Relaxed structures: P4/nmm AgLaOS(001) on C2/m Sc2Si2O7(110)

6 cells of AgLaOS(001) on 4 of Sc2Si2O7(110), with [1-20] along [001]; the film is strained by +4.2% and −3.2% in the plane and −0.3% along its normal. The learned potential PET-MAD placed the film on the substrate, for up to three pairs of terminations. DFT then relaxed up to 6 Å on each side of the interface, with the rest of the substrate held and the rest of the film rigid, and the same atoms of each slab alone.

The interface (24 Ag, 24 La, 136 O, 24 S, 32 Sc and 32 Si atoms), relaxed in r2SCAN+rVV10:
272
Lattice="-9.362 0 0 -3.2479 -10.609 0 0 0 51.84" pbc="T T F"
O -8.326 -8.015 6.686
O -3.645 -8.015 6.686
O -9.042 -2.71 6.686
O -4.361 -2.71 6.686
O -9.983 -10.321 6.921
O -5.302 -10.321 6.921
O -10.7 -5.016 6.921
O -6.019 -5.016 6.921
Sc -6.902 -6.771 7.357
Sc -2.221 -6.771 7.357
Sc -7.619 -1.467 7.357
Sc -2.938 -1.467 7.357
Si -9.226 -9.041 7.567
Si -4.545 -9.041 7.567
Si -9.942 -3.736 7.567
Si -5.261 -3.736 7.567
O -10.332 -8.051 8.334
O -5.651 -8.051 8.334
O -6.368 -2.746 8.334
O -1.687 -2.746 8.334
O -8.26 -9.597 8.768
O -3.579 -9.597 8.768
O -8.976 -4.292 8.768
O -4.295 -4.292 8.768
O -7.542 -6.468 9.222
O -2.861 -6.468 9.222
O -8.259 -1.163 9.222
O -3.578 -1.163 9.222
Si -12.396 -10.588 9.913
Si -7.715 -10.588 9.913
Si -8.432 -5.284 9.913
Si -3.751 -5.284 9.913
Sc -10.814 -7.722 10.352
Sc -6.133 -7.722 10.352
Sc -6.849 -2.418 10.352
Sc -2.168 -2.418 10.352
O -9.694 -5.953 10.694
O -5.013 -5.953 10.694
O -5.73 -0.648 10.694
O -1.049 -0.648 10.694
O -11.479 -9.631 10.863
O -6.798 -9.631 10.863
O -7.514 -4.327 10.863
O -2.833 -4.327 10.863
O -9.417 -8.479 11.844
O -4.736 -8.479 11.844
O -7.269 -6.806 11.845
O -2.588 -6.806 11.845
O -10.133 -3.174 11.844
O -5.452 -3.174 11.844
O -7.986 -1.501 11.845
O -3.305 -1.501 11.845
Sc -10.079 -10.409 12.275
Sc -5.397 -10.409 12.275
Sc -10.795 -5.105 12.275
Sc -6.114 -5.105 12.275
Si -8.488 -7.451 12.709
Si -3.807 -7.451 12.709
Si -9.204 -2.147 12.709
Si -4.523 -2.147 12.709
O -9.417 -6.332 13.449
O -4.736 -6.332 13.449
O -5.452 -1.027 13.449
O -0.771 -1.027 13.449
O -7.738 -8.304 13.85
O -3.057 -8.304 13.85
O -8.455 -3 13.85
O -3.774 -3 13.85
O -10.74 -10.277 14.25
O -6.059 -10.277 14.25
O -6.776 -4.973 14.25
O -2.095 -4.973 14.25
Si -11.669 -9.158 14.99
Si -6.988 -9.158 14.99
Si -7.705 -3.853 14.99
Si -3.024 -3.853 14.99
Sc -10.079 -6.199 15.424
Sc -5.397 -6.199 15.424
Sc -6.114 -0.895 15.424
Sc -1.433 -0.895 15.424
O -8.207 -9.803 15.854
O -3.526 -9.803 15.854
O -10.74 -8.13 15.855
O -6.059 -8.13 15.855
O -8.923 -4.499 15.854
O -4.242 -4.499 15.854
O -6.776 -2.826 15.855
O -2.095 -2.826 15.855
O -8.7 -6.979 16.932
O -4.019 -6.979 16.932
O -6.553 -5.306 16.933
O -1.872 -5.306 16.933
O -9.417 -1.674 16.932
O -4.736 -1.674 16.932
O -7.269 -0.001 16.933
O -2.588 -0.001 16.933
Sc -9.362 -8.909 17.363
Sc -4.681 -8.909 17.363
Sc -10.079 -3.605 17.363
Sc -5.397 -3.605 17.363
Si -7.771 -5.952 17.797
Si -3.09 -5.952 17.797
Si -8.488 -0.647 17.797
Si -3.807 -0.647 17.797
O -7.984 -10.136 18.537
O -3.303 -10.136 18.537
O -8.7 -4.832 18.537
O -4.019 -4.832 18.537
O -7.022 -6.804 18.938
O -2.341 -6.804 18.938
O -7.738 -1.5 18.938
O -3.057 -1.5 18.938
O -10.024 -8.777 19.338
O -5.343 -8.777 19.338
O -6.059 -3.473 19.338
O -1.378 -3.473 19.338
Si -10.953 -7.657 20.078
Si -6.272 -7.657 20.078
Si -6.988 -2.353 20.078
Si -2.307 -2.353 20.078
Sc -8.646 -10.004 20.512
Sc -3.965 -10.004 20.512
Sc -9.362 -4.699 20.512
Sc -4.681 -4.699 20.512
O -7.474 -8.339 20.909
O -5.323 -6.652 20.938
O -10.021 -6.631 20.931
O -8.216 -2.972 20.949
O -3.508 -3.006 20.947
O -6.05 -1.331 20.938
O -2.809 -8.291 20.961
O -1.371 -1.357 20.967
O -7.888 -5.462 21.75
O -8.711 -0.159 21.923
O -3.309 -5.492 21.985
O -5.783 -3.791 22.046
O -4.004 -0.161 21.954
O -9.761 -9.141 22.083
O -5.103 -9.13 22.136
O -10.454 -3.909 22.176
Sc -8.579 -7.363 22.305
Sc -9.338 -2.094 22.428
Sc -4.647 -2.069 22.421
Sc -3.942 -7.423 22.539
Si -6.992 -4.582 22.792
Si -11.037 -9.793 22.865
Si -6.368 -9.796 22.933
Si -2.402 -4.525 22.93
O -7.337 -8.67 23.622
O -11.887 -8.644 23.636
O -7.889 -3.501 23.63
O -3.289 -3.325 23.599
O -6.257 -5.733 23.669
O -7.229 -0.266 23.942
O -2.518 -0.182 24.049
O -8.92 -6.639 24.121
O -1.982 -5.512 24.164
O -9.83 -1.809 24.434
O -5.133 -1.731 24.45
O -4.369 -7.177 24.66
Si -5.556 -6.122 25.089
Si -10.089 -5.997 25.072
Si -6.272 -0.765 25.148
Si -1.54 -0.778 25.202
Sc -8.233 -8.162 25.393
Sc -8.593 -3.059 25.454
Sc -3.98 -3.055 25.468
Sc -3.044 -8.396 25.723
O -8.854 -10.063 25.828
O -5.008 -4.763 25.766
O -3.942 -10.187 25.873
O -10.418 -7.388 25.879
O -6.692 -6.935 25.936
O -9.525 -4.737 25.891
O -7.133 -1.782 26.075
O -2.5 -1.782 26.063
Ag -5.841 -8.021 27.643
Ag -7.942 -10.037 27.935
Ag -8.328 -1.211 27.931
Ag -6.481 -4.924 28.07
Ag -2.689 -2.801 28.131
S -3.267 -7.792 28.225
Ag -10.491 -6.675 28.284
S -4.582 -3.825 29.133
S -8.444 -5.789 29.189
S -0.701 -2.119 29.302
S -6.574 -0.246 29.407
S -6.272 -9.313 29.57
La -3.363 -10.084 30.841
La -9.005 -8.325 30.915
La -5.398 -6.534 30.884
La -1.688 -4.715 30.897
La -7.439 -2.959 30.868
La -3.816 -1.227 30.92
O -10.915 -9.149 32.093
O -4.359 -8.28 32.057
O -10.089 -6.517 32.08
O -3.55 -5.65 32.05
O -6.41 -4.76 32.062
O -9.253 -3.872 32.13
O -2.749 -2.996 32.102
O -8.448 -1.221 32.115
O -1.931 -0.344 32.129
O -8.037 -10.071 32.19
O -7.21 -7.4 32.152
O -5.609 -2.121 32.152
La -6.205 -9.177 33.334
La -2.543 -7.408 33.334
La -8.243 -5.64 33.334
La -4.581 -3.872 33.334
La -0.919 -2.104 33.334
La -6.619 -0.336 33.334
S -3.354 -10.063 34.877
S -9.054 -8.295 34.877
S -5.392 -6.527 34.877
S -1.73 -4.759 34.877
S -7.43 -2.99 34.877
S -3.768 -1.222 34.877
Ag -8.032 -10.058 36.602
Ag -10.885 -9.175 36.603
Ag -4.37 -8.29 36.602
Ag -7.223 -7.407 36.603
Ag -10.07 -6.522 36.602
Ag -3.561 -5.639 36.603
Ag -6.408 -4.754 36.602
Ag -9.261 -3.871 36.603
Ag -2.746 -2.986 36.602
Ag -5.599 -2.103 36.603
Ag -8.446 -1.217 36.602
Ag -1.937 -0.334 36.603
S -6.204 -9.178 38.329
S -2.542 -7.41 38.329
S -8.242 -5.642 38.329
S -4.58 -3.874 38.329
S -0.918 -2.106 38.329
S -6.618 -0.337 38.329
La -3.357 -10.062 39.872
La -9.057 -8.294 39.872
La -5.394 -6.526 39.872
La -1.733 -4.758 39.872
La -7.433 -2.99 39.872
La -3.771 -1.222 39.872
O -8.038 -10.063 41.091
O -10.889 -9.178 41.118
O -4.376 -8.295 41.091
O -7.227 -7.409 41.118
O -10.076 -6.527 41.091
O -3.564 -5.641 41.118
O -6.415 -4.758 41.091
O -9.265 -3.873 41.118
O -2.753 -2.99 41.091
O -5.603 -2.105 41.118
O -8.453 -1.222 41.091
O -1.941 -0.337 41.118
La -6.204 -9.176 42.298
La -2.542 -7.408 42.298
La -8.242 -5.64 42.298
La -4.58 -3.872 42.298
La -0.918 -2.103 42.298
La -6.618 -0.335 42.298
S -3.363 -10.06 43.95
S -9.063 -8.292 43.95
S -5.401 -6.524 43.95
S -1.739 -4.756 43.95
S -7.439 -2.988 43.95
S -3.777 -1.22 43.95
Ag -10.881 -9.2 45.136
Ag -7.219 -7.431 45.136
Ag -3.557 -5.663 45.136
Ag -9.257 -3.895 45.136
Ag -5.595 -2.127 45.136
Ag -1.933 -0.359 45.136

The strained slab of P4/nmm AgLaOS(001) alone (24 Ag, 24 La, 24 O and 24 S atoms), relaxed in r2SCAN+rVV10:
96
Lattice="-9.362 0 0 -3.2479 -10.609 0 0 0 30.24" pbc="T T F"
Ag -4.768 -7.837 6.525
Ag -6.251 -5.197 6.519
Ag -8.57 -1.199 6.642
Ag -8.098 -10.042 6.718
Ag -2.931 -2.975 6.726
Ag -10.194 -6.501 6.794
S -2.809 -7.278 7.777
S -8.219 -5.723 7.781
S -4.83 -3.79 7.845
S -1.001 -2.179 7.807
S -6.781 -0.214 7.809
S -6.211 -9.214 7.85
La -3.486 -10.032 9.443
La -7.556 -2.974 9.442
La -9.17 -8.274 9.48
La -5.522 -6.503 9.5
La -1.872 -4.732 9.481
La -3.898 -1.199 9.481
O -8.162 -10.042 10.686
O -11.018 -9.149 10.695
O -4.494 -8.276 10.691
O -7.352 -7.394 10.725
O -10.202 -6.503 10.667
O -3.689 -5.612 10.725
O -6.547 -4.73 10.692
O -9.386 -3.857 10.695
O -2.88 -2.964 10.686
O -5.732 -2.08 10.7
O -8.577 -1.198 10.662
O -2.061 -0.318 10.7
La -6.333 -9.155 11.916
La -2.671 -7.387 11.916
La -8.371 -5.619 11.916
La -4.709 -3.85 11.916
La -1.047 -2.082 11.916
La -6.747 -0.314 11.916
S -3.483 -10.042 13.459
S -9.183 -8.273 13.459
S -5.521 -6.505 13.459
S -1.859 -4.737 13.459
S -7.559 -2.969 13.459
S -3.897 -1.201 13.459
Ag -8.161 -10.037 15.184
Ag -11.013 -9.154 15.186
Ag -4.499 -8.269 15.184
Ag -7.351 -7.386 15.186
Ag -10.199 -6.5 15.184
Ag -3.689 -5.617 15.186
Ag -6.537 -4.732 15.184
Ag -9.389 -3.849 15.186
Ag -2.875 -2.964 15.184
Ag -5.727 -2.081 15.186
Ag -8.575 -1.196 15.184
Ag -2.065 -0.313 15.186
S -6.333 -9.157 16.911
S -2.671 -7.388 16.911
S -8.37 -5.62 16.911
S -4.709 -3.852 16.911
S -1.047 -2.084 16.911
S -6.747 -0.316 16.911
La -3.485 -10.041 18.455
La -9.185 -8.273 18.455
La -5.523 -6.505 18.455
La -1.861 -4.736 18.455
La -7.561 -2.968 18.455
La -3.899 -1.2 18.455
O -8.167 -10.041 19.674
O -11.017 -9.156 19.7
O -4.505 -8.273 19.674
O -7.355 -7.388 19.7
O -10.205 -6.505 19.674
O -3.693 -5.62 19.7
O -6.543 -4.737 19.674
O -9.393 -3.852 19.7
O -2.881 -2.969 19.674
O -5.731 -2.083 19.7
O -8.581 -1.201 19.674
O -2.069 -0.315 19.7
La -6.332 -9.155 20.881
La -2.671 -7.386 20.881
La -8.371 -5.618 20.881
La -4.709 -3.85 20.881
La -1.047 -2.082 20.881
La -6.747 -0.314 20.881
S -3.491 -10.039 22.533
S -9.191 -8.271 22.533
S -5.529 -6.503 22.533
S -1.867 -4.734 22.533
S -7.567 -2.966 22.533
S -3.905 -1.198 22.533
Ag -11.01 -9.178 23.718
Ag -7.348 -7.41 23.718
Ag -3.686 -5.642 23.718
Ag -9.386 -3.874 23.718
Ag -5.724 -2.106 23.718
Ag -2.062 -0.337 23.718
